Relaxed structures: CaRuRhC2

Films of CaRuRhC2 with (100) faces were cut to different thicknesses. Each has the bulk's composition, and bare surfaces. The in-plane lattice was held at the bulk's, and all atoms relaxed.

CaRuRhC2 (I-4m2), relaxed in r2SCAN+SOC:
{"group": "I-4m2", "cell": {"a": 3.72, "c": 10.147}, "sites": [["C", "4e", 0, 0, 0.3393], ["Ca", "2a", 0, 0, 0], ["Rh", "2d", 0, 0.5, 0.75], ["Ru", "2c", 0, 0.5, 0.25]]}

The (100) surface of CaRuRhC2 (I-4m2), 3.7 Å film, relaxed in r2SCAN:
10
Lattice="3.7207 0 0 0 10.142 0 0 0 14.8506" pbc="T T F"
C 1.86 7.586 6.247
C 1.86 2.568 6.289
Rh 0 7.493 6.428
Ru 0 2.649 6.663
Ca 1.86 5.06 6.898
Ca 0 10.131 7.952
Ru 1.86 7.72 8.187
Rh 1.86 2.422 8.422
C 0 2.515 8.604
C 0 7.639 8.562

The (100) surface of CaRuRhC2 (I-4m2), 3.7 Å film, relaxed in PBEsol:
10
Lattice="3.7015 0 0 0 10.0049 0 0 0 14.8506" pbc="T T F"
C 1.851 7.547 6.223
C 1.851 2.467 6.287
Rh 0 7.372 6.443
Ru 0 2.63 6.674
Ca 1.851 4.996 6.851
Ca 0 9.999 7.999
Ru 1.851 7.633 8.177
Rh 1.851 2.369 8.408
C 0 2.545 8.627
C 0 7.47 8.563

The (100) surface of CaRuRhC2 (I-4m2), 3.7 Å film, relaxed in r2SCAN+SOC:
10
Lattice="3.72 0 0 0 10.1467 0 0 0 14.8506" pbc="T T F"
C 1.86 7.59 6.245
C 1.86 2.569 6.29
Rh 0 7.495 6.424
Ru 0 2.65 6.668
Ca 1.86 5.062 6.896
Ca 0 10.136 7.955
Ru 1.86 7.724 8.182
Rh 1.86 2.422 8.427
C 0 2.516 8.606
C 0 7.642 8.561

The (100) surface of CaRuRhC2 (I-4m2), 7.4 Å film, relaxed in r2SCAN:
20
Lattice="3.7207 0 0 0 10.142 0 0 0 18.5516" pbc="T T F"
C 1.86 2.668 5.735
Ca 1.86 5.165 6.154
C 1.86 7.823 6.184
Ru 0 2.715 6.266
Rh 0 7.603 6.522
Ca 0 0.019 8.055
C 0 2.892 8.106
Rh 1.86 2.55 8.293
Ru 1.86 7.387 8.344
C 0 6.819 8.365
C 1.86 1.748 10.187
Ru 0 2.316 10.208
Rh 0 7.621 10.258
C 1.86 7.963 10.445
Ca 1.86 5.09 10.496
Rh 1.86 2.532 12.029
Ru 1.86 7.786 12.285
Ca 0 0.094 12.397
C 0 2.752 12.368
C 0 7.739 12.816

The (100) surface of CaRuRhC2 (I-4m2), 7.4 Å film, relaxed in PBEsol:
20
Lattice="3.7015 0 0 0 10.0049 0 0 0 18.5516" pbc="T T F"
C 1.851 2.478 5.992
C 1.851 7.694 6.164
Ca 1.851 5.028 6.348
Ru 0 2.659 6.459
Rh 0 7.456 6.508
Ca 0 9.99 8.203
Rh 1.851 2.518 8.324
C 0 3.173 8.304
Ru 1.851 7.377 8.325
C 0 6.653 8.365
C 1.851 1.65 10.187
Ru 0 2.374 10.227
Rh 0 7.52 10.228
C 1.851 8.176 10.248
Ca 1.851 4.988 10.349
Rh 1.851 2.454 12.043
Ru 1.851 7.662 12.093
Ca 0 0.026 12.204
C 0 2.692 12.388
C 0 7.48 12.56

The (100) surface of CaRuRhC2 (I-4m2), 7.4 Å film, relaxed in r2SCAN+SOC:
20
Lattice="3.72 0 0 0 10.1467 0 0 0 18.5516" pbc="T T F"
C 1.86 2.672 5.733
Ca 1.86 5.169 6.151
C 1.86 7.827 6.183
Ru 0 2.719 6.264
Rh 0 7.606 6.524
Ca 0 0.018 8.051
C 0 2.892 8.106
Rh 1.86 2.548 8.291
Ru 1.86 7.388 8.347
C 0 6.821 8.365
C 1.86 1.748 10.186
Ru 0 2.314 10.204
Rh 0 7.621 10.261
C 1.86 7.965 10.446
Ca 1.86 5.091 10.5
Rh 1.86 2.533 12.028
Ru 1.86 7.792 12.287
Ca 0 0.096 12.401
C 0 2.754 12.369
C 0 7.745 12.818

The (100) surface of CaRuRhC2 (I-4m2), 11.1 Å film, relaxed in r2SCAN:
30
Lattice="3.7207 0 0 0 10.142 0 0 0 22.2528" pbc="T T F"
C 1.86 2.78 5.757
Ca 1.86 5.24 6.225
C 1.86 7.968 6.225
Ru 0 2.786 6.274
Rh 0 7.692 6.548
C 0 2.966 8.113
Rh 1.86 2.456 8.261
C 0 6.689 8.322
Ca 0 10.138 8.298
Ru 1.86 7.484 8.371
C 1.86 1.594 10.13
Ru 0 2.472 10.159
Rh 0 7.506 10.238
C 1.86 8.384 10.198
Ca 1.86 4.982 10.316
Ca 0 10.053 11.936
Rh 1.86 2.435 12.015
C 0 3.313 12.054
C 0 6.665 12.123
Ru 1.86 7.543 12.094
C 1.86 1.618 13.931
Ru 0 2.413 13.882
Ca 1.86 5.067 13.955
Rh 0 7.527 13.992
C 1.86 8.037 14.14
Rh 1.86 2.621 15.704
Ca 0 0.169 16.028
C 0 2.897 16.028
Ru 1.86 7.857 15.979
C 0 7.851 16.495

The (100) surface of CaRuRhC2 (I-4m2), 11.1 Å film, relaxed in PBEsol:
30
Lattice="3.7015 0 0 0 10.0049 0 0 0 22.2528" pbc="T T F"
C 1.851 2.563 5.944
C 1.851 7.794 6.212
Ca 1.851 5.075 6.349
Ru 0 2.696 6.425
Rh 0 7.534 6.544
Rh 1.851 2.498 8.307
C 0 3.197 8.257
C 0 6.602 8.33
Ca 0 9.997 8.339
Ru 1.851 7.385 8.365
C 1.851 1.575 10.132
Ru 0 2.445 10.189
Rh 0 7.437 10.222
C 1.851 8.309 10.194
Ca 1.851 4.932 10.276
Rh 1.851 2.434 12.031
Ca 0 9.934 11.976
C 0 3.307 12.058
C 0 6.578 12.121
Ru 1.851 7.448 12.064
C 1.851 1.599 13.923
Ru 0 2.382 13.888
Ca 1.851 4.994 13.914
Rh 0 7.5 13.946
C 1.851 8.2 13.996
Rh 1.851 2.532 15.708
Ru 1.851 7.699 15.828
Ca 0 0.072 15.904
C 0 2.792 16.041
C 0 7.565 16.308

The (100) surface of CaRuRhC2 (I-4m2), 11.1 Å film, relaxed in r2SCAN+SOC:
30
Lattice="3.72 0 0 0 10.1467 0 0 0 22.2528" pbc="T T F"
C 1.86 2.78 5.759
Ca 1.86 5.24 6.23
C 1.86 7.972 6.23
Ru 0 2.788 6.276
Rh 0 7.694 6.549
C 0 2.972 8.116
Rh 1.86 2.457 8.261
C 0 6.69 8.323
Ca 0 10.142 8.3
Ru 1.86 7.486 8.371
C 1.86 1.594 10.13
Ru 0 2.472 10.159
Rh 0 7.511 10.238
C 1.86 8.391 10.2
Ca 1.86 4.984 10.318
Ca 0 10.058 11.935
Rh 1.86 2.437 12.015
C 0 3.318 12.053
C 0 6.667 12.123
Ru 1.86 7.545 12.094
C 1.86 1.616 13.93
Ru 0 2.413 13.882
Ca 1.86 5.069 13.953
Rh 0 7.53 13.992
C 1.86 8.045 14.137
Rh 1.86 2.621 15.704
Ca 0 0.167 16.023
C 0 2.899 16.023
Ru 1.86 7.861 15.977
C 0 7.854 16.494

The (100) surface of CaRuRhC2 (I-4m2), 14.8 Å film, relaxed in r2SCAN:
40
Lattice="3.7207 0 0 0 10.142 0 0 0 25.9539" pbc="T T F"
C 1.86 2.81 5.782
Ca 1.86 5.271 6.199
C 1.86 8.013 6.213
Ru 0 2.82 6.294
Rh 0 7.729 6.518
C 0 2.993 8.134
Ca 0 0.01 8.329
Rh 1.86 2.461 8.269
C 0 6.704 8.281
Ru 1.86 7.496 8.333
C 1.86 1.598 10.132
Ru 0 2.48 10.167
Rh 0 7.549 10.199
C 1.86 8.416 10.152
Ca 1.86 4.99 10.292
Rh 1.86 2.442 12.028
C 0 3.367 12.029
C 0 6.648 12.043
Ca 0 10.072 12.019
Ru 1.86 7.548 12.06
C 1.86 1.577 13.91
Ru 0 2.477 13.893
Ca 1.86 5.001 13.934
Rh 0 7.513 13.926
C 1.86 8.438 13.925
Ca 0 10.061 15.661
Rh 1.86 2.478 15.755
C 0 3.345 15.802
C 0 6.669 15.822
Ru 1.86 7.551 15.786
Ru 0 2.425 17.621
Ca 1.86 5.081 17.625
C 1.86 1.633 17.673
Rh 0 7.532 17.685
C 1.86 8.064 17.82
Rh 1.86 2.658 19.436
C 0 2.942 19.741
Ru 1.86 7.891 19.66
Ca 0 0.2 19.755
C 0 7.881 20.172

The (100) surface of CaRuRhC2 (I-4m2), 14.8 Å film, relaxed in PBEsol:
40
Lattice="3.7015 0 0 0 10.0049 0 0 0 25.9539" pbc="T T F"
C 1.851 2.612 5.928
C 1.851 7.823 6.204
Ca 1.851 5.109 6.335
Ru 0 2.72 6.411
Rh 0 7.563 6.532
C 0 3.171 8.247
Rh 1.851 2.494 8.301
C 0 6.615 8.313
Ca 0 0.005 8.36
Ru 1.851 7.407 8.352
C 1.851 1.584 10.132
Ru 0 2.462 10.19
Rh 0 7.469 10.21
C 1.851 8.345 10.169
Ca 1.851 4.946 10.277
Rh 1.851 2.421 12.04
C 0 3.338 12.04
C 0 6.558 12.043
Ca 0 9.948 12.035
Ru 1.851 7.459 12.06
C 1.851 1.555 13.911
Ru 0 2.456 13.894
Ca 1.851 4.945 13.919
Rh 0 7.424 13.914
C 1.851 8.341 13.914
Rh 1.851 2.467 15.744
Ca 0 9.949 15.677
C 0 3.343 15.785
C 0 6.587 15.822
Ru 1.851 7.465 15.764
C 1.851 1.612 17.641
Ru 0 2.405 17.601
Ca 1.851 5.008 17.594
Rh 0 7.496 17.653
C 1.851 8.173 17.707
Rh 1.851 2.56 19.422
Ru 1.851 7.722 19.543
Ca 0 0.107 19.619
C 0 2.82 19.75
C 0 7.615 20.026

The (100) surface of CaRuRhC2 (I-4m2), 14.8 Å film, relaxed in r2SCAN+SOC:
40
Lattice="3.72 0 0 0 10.1467 0 0 0 25.9539" pbc="T T F"
C 1.86 2.804 5.782
Ca 1.86 5.265 6.216
C 1.86 8.014 6.216
Ru 0 2.815 6.294
Rh 0 7.73 6.517
C 0 2.997 8.135
Ca 0 0.008 8.334
Rh 1.86 2.465 8.27
C 0 6.705 8.283
Ru 1.86 7.502 8.333
C 1.86 1.601 10.134
Ru 0 2.483 10.169
Rh 0 7.556 10.197
C 1.86 8.428 10.152
Ca 1.86 4.995 10.297
Rh 1.86 2.445 12.03
C 0 3.37 12.031
C 0 6.652 12.041
Ca 0 10.079 12.017
Ru 1.86 7.554 12.059
C 1.86 1.578 13.913
Ru 0 2.481 13.895
Ca 1.86 5.006 13.937
Rh 0 7.518 13.924
C 1.86 8.443 13.923
Ca 0 10.068 15.656
Rh 1.86 2.483 15.756
C 0 3.355 15.802
C 0 6.674 15.82
Ru 1.86 7.556 15.785
Ru 0 2.429 17.621
Ca 1.86 5.082 17.62
C 1.86 1.631 17.671
Rh 0 7.538 17.684
C 1.86 8.07 17.819
Rh 1.86 2.656 19.437
Ca 0 0.191 19.737
C 0 2.94 19.738
Ru 1.86 7.888 19.66
C 0 7.877 20.172
